Relaxed structures: I4/mmm Ba2ZrO4(001) on I41/amd Mg2NF(001)

1 cell of Ba2ZrO4(001) on 1 of Mg2NF(001), with [100] along [100]; the film is strained by −0.6% and −0.6% in the plane and +0.6% along its normal. The learned potential PET-MAD placed the film on the substrate, for up to three pairs of terminations. DFT then relaxed up to 6 Å on each side of the interface, with the rest of the substrate held and the rest of the film rigid, and the same atoms of each slab alone.

The interface (6 Ba, 8 F, 16 Mg, 8 N, 12 O and 3 Zr atoms), relaxed in r2SCAN+rVV10:
53
Lattice="4.1561 0 0 0 4.1561 0 0 0 51.2" pbc="T T F"
Mg 2.074 2.078 6.53
F 4.154 2.078 6.591
N 2.074 0 6.86
Mg 4.153 4.154 7.118
Mg 2.076 4.155 8.957
N 4.155 0 9.333
F 2.077 2.076 9.39
Mg 4.154 2.077 9.722
Mg 0 0 11.464
F 2.078 0 11.833
N 0 2.078 11.833
Mg 2.078 2.078 12.202
Mg 0 2.078 13.961
F 0 0 14.33
N 2.078 2.078 14.33
Mg 2.078 0 14.698
Mg 2.078 2.078 16.457
N 2.078 0 16.826
F 0 2.078 16.826
Mg 0 0 17.195
Mg 2.078 0 18.954
N 0 0 19.323
F 2.078 2.078 19.323
Mg 0 2.078 19.692
Mg 0 0 21.432
F 2.078 0 21.706
N 0 2.079 21.849
Mg 2.078 2.078 22.242
Mg 0 2.079 23.946
N 2.078 2.08 24.389
F 4.155 0.001 24.82
Mg 2.077 0.002 25.032
O 2.077 0.002 27.041
Ba 4.152 2.081 27.128
Zr 2.075 0.003 29.143
O 4.153 0.003 29.129
O 2.075 2.081 29.145
Ba 4.153 2.081 31.138
O 2.075 0.003 31.265
O 4.153 2.081 33.761
Ba 2.075 0.003 33.89
O 4.152 0.004 35.887
O 2.075 2.078 35.889
Zr 4.153 2.081 35.888
Ba 2.075 0.003 37.886
O 4.153 2.081 38.015
O 2.07 0.011 40.494
Ba 4.151 2.082 40.629
Zr 2.072 0.005 42.648
O 2.067 2.084 42.644
O 4.149 4.155 42.644
Ba 0.001 2.084 44.61
O 2.065 0.007 44.72

The strained slab of I4/mmm Ba2ZrO4(001) alone (6 Ba, 12 O and 3 Zr atoms), relaxed in r2SCAN+rVV10:
21
Lattice="4.1561 0 0 0 4.1561 0 0 0 30.72" pbc="T T F"
O 2.07 0.009 6.522
Ba 4.15 2.088 6.632
Zr 2.071 0.009 8.595
O 4.149 0.007 8.598
O 2.072 2.087 8.598
Ba 4.15 2.087 10.619
O 2.071 0.01 10.742
O 4.152 2.086 13.234
Ba 2.073 0.007 13.362
O 4.151 0.008 15.36
O 2.073 2.083 15.362
Zr 4.151 2.086 15.36
Ba 2.073 0.007 17.359
O 4.151 2.086 17.487
O 2.068 0.016 19.966
Ba 4.149 2.087 20.101
Zr 2.07 0.01 22.121
O 4.147 0.004 22.117
O 2.066 2.088 22.116
Ba 4.155 2.089 24.082
O 2.063 0.012 24.192
